Relaxed crystal structures

Y2TeO6 (P212121), relaxed in HSE06:
{"group": "P2_12_12_1", "cell": {"a": 5.249, "b": 9.063, "c": 9.933}, "sites": [["Y", "4a", 0.018, 0.1036, 0.4613], ["Y", "4a", 0.0384, 0.2169, 0.8642], ["Te", "4a", 0.0371, 0.4952, 0.3525], ["O", "4a", 0.0894, 0.8452, 0.0305], ["O", "4a", 0.1677, 0.9493, 0.298], ["O", "4a", 0.1839, 0.6387, 0.8218], ["O", "4a", 0.186, 0.6402, 0.2401], ["O", "4a", 0.2324, 0.1143, 0.0698], ["O", "4a", 0.2597, 0.4158, 0.9949]]}

Hf2TiO6 (P212121), relaxed in HSE06:
{"group": "P2_12_12_1", "cell": {"a": 4.92, "b": 8.692, "c": 9.371}, "sites": [["Hf", "4a", -0.003, 0.1077, 0.4642], ["Hf", "4a", 0.05, 0.2148, 0.8684], ["Ti", "4a", 0.028, 0.4965, 0.3452], ["O", "4a", 0.1198, 0.837, 0.0303], ["O", "4a", 0.1922, 0.9691, 0.3114], ["O", "4a", 0.1596, 0.6393, 0.8181], ["O", "4a", 0.2053, 0.6505, 0.2355], ["O", "4a", 0.2505, 0.1297, 0.0638], ["O", "4a", 0.2594, 0.4175, 0.0075]]}

Bi2WO6 (P212121), relaxed in HSE06:
{"group": "P2_12_12_1", "cell": {"a": 5.369, "b": 9.301, "c": 10.503}, "sites": [["Bi", "4a", 0.0117, 0.1163, 0.4665], ["Bi", "4a", 0.0303, 0.2234, 0.8846], ["W", "4a", 0.0345, 0.4996, 0.3445], ["O", "4a", 0.0984, 0.8465, 0.0286], ["O", "4a", 0.1664, 0.9462, 0.2823], ["O", "4a", 0.2002, 0.6292, 0.8415], ["O", "4a", 0.1809, 0.6345, 0.244], ["O", "4a", 0.2167, 0.1135, 0.0644], ["O", "4a", 0.2525, 0.3954, 0.9883]]}

Bi2TeO6 (P212121), relaxed in HSE06:
{"group": "P2_12_12_1", "cell": {"a": 5.487, "b": 9.644, "c": 10.125}, "sites": [["Bi", "4a", 0.0112, 0.106, 0.4407], ["Bi", "4a", 0.0396, 0.1897, 0.846], ["Te", "4a", 0.0184, 0.4986, 0.3762], ["O", "4a", 0.1118, 0.8409, 0.0345], ["O", "4a", 0.1906, 0.9647, 0.2752], ["O", "4a", 0.2078, 0.6165, 0.8318], ["O", "4a", 0.1344, 0.6484, 0.273], ["O", "4a", 0.2317, 0.1076, 0.0363], ["O", "4a", 0.2928, 0.4431, 1.0295]]}

YBiTeO6 (P212121), relaxed in HSE06:
{"group": "P2_12_12_1", "cell": {"a": 5.374, "b": 9.393, "c": 10.11}, "sites": [["Y", "4a", 0.0097, 0.1093, 0.438], ["Bi", "4a", 0.0365, 0.1925, 0.843], ["Te", "4a", 0.009, 0.4945, 0.3771], ["O", "4a", 0.1454, 0.8312, 0.0452], ["O", "4a", 0.1937, 0.9689, 0.2791], ["O", "4a", 0.2134, 0.6288, 0.8401], ["O", "4a", 0.1367, 0.6465, 0.2757], ["O", "4a", 0.246, 0.104, 0.0353], ["O", "4a", 0.302, 0.457, 0.0342]]}

YWSbO6 (P212121), relaxed in HSE06:
{"group": "P2_12_12_1", "cell": {"a": 5.315, "b": 9.461, "c": 10.074}, "sites": [["Y", "4a", 0.0033, 0.1095, 0.4317], ["Sb", "4a", 0.0064, 0.1632, 0.8035], ["W", "4a", -0.0249, 0.5094, 0.3922], ["O", "4a", 0.1685, 0.8282, 0.0591], ["O", "4a", 0.2251, 0.9786, 0.2724], ["O", "4a", 0.2036, 0.6083, 0.8557], ["O", "4a", 0.0994, 0.6464, 0.2875], ["O", "4a", 0.2716, 0.0975, 0.0228], ["O", "4a", 0.3339, 0.4653, 0.0623]]}
